Computed properties of Na3LaCl6 (R3)

Na3LaCl6 was derived from Na3LuCl6 (R3; itself a constructed crystal) by replacing Lu by La.

How was it computed?
HSE06: hybrid DFT (our DFT code), gave the structure
r2SCAN: meta-GGA DFT (our DFT code), relaxed for itself
PBEsol+SOC: plane-wave DFT (our DFT code), relaxed for itself

Computing times, on virtual CPUs of a shared AMD EPYC server
Method | k-points | One run
HSE06 (our DFT code) | 4×4×4 | 1.7 min on 2 CPUs
HSE06 (VASP) | 3×3×3 | not given
r2SCAN (our DFT code) | 4×4×4 | 40 s on 1 CPU
PBEsol+SOC (our DFT code) | 4×4×4 | 94 s on 2 CPUs
SCAN (VASP) | 4×4×4 | not given
HLE17 (VASP) | 4×4×4 | not given
r2SCAN0 (VASP) | 3×3×3 | not given
HSE06+BSE (VASP) | 4×4×4 | not given
One run is the wall time to compute the 10-atom cell from scratch, at fixed geometry with those k-points, plus any analysis of its bands, orbitals and charges, which differs between methods. Semilocal runs correct the energies, forces and stresses of HSE06 (VASP) for a coarse k-mesh, and a single run's time leaves them out. The time of a method with +BSE in its name includes its semilocal bands and screening, but not the run whose gap it borrows.

Where are the atoms?
The crystal is trigonal (R3). Its primitive cell in POSCAR format:
Na3LaCl6
1.0
3.5613 2.0561 6.3901
-3.5613 2.0561 6.3901
0 -4.1122 6.3901
Na Cl La
3 6 1
Direct
0.0013 0.0013 0.0013
0.7989 0.7989 0.7989
0.504 0.504 0.504
0.9079 0.2033 0.5921
0.2033 0.5921 0.9079
0.5921 0.9079 0.2033
0.3973 0.1014 0.6995
0.1014 0.6995 0.3973
0.6995 0.3973 0.1014
0.3037 0.3037 0.3037

Na has 6 Cl at 2.79 to 2.93 Å; La has 6 Cl at 2.78 to 2.81 Å.

What does the calculation predict?
Property | Method and value
Band gap (eV) | HSE06 gives 6.77, r2SCAN gives 5.22, PBEsol+SOC gives 4.71
Formation energy (eV/atom) | HSE06 gives −2.201, r2SCAN gives −2.337
Volume per atom (Å³) | HSE06 gives 28.07, r2SCAN gives 27.43, PBEsol+SOC gives 27.16
Harmonic-mean electron mass (m_e) | HSE06 gives 2.507

In HSE06 the gap is nearly direct. Local-orbital PBEsol in the program CP2K has no result, as its relaxation didn't settle in 14 steps.

What is known of its stability?
At 0 K, the machine-learned potential PET-OMat-S finds no imaginary vibration in a supercell of 80 atoms.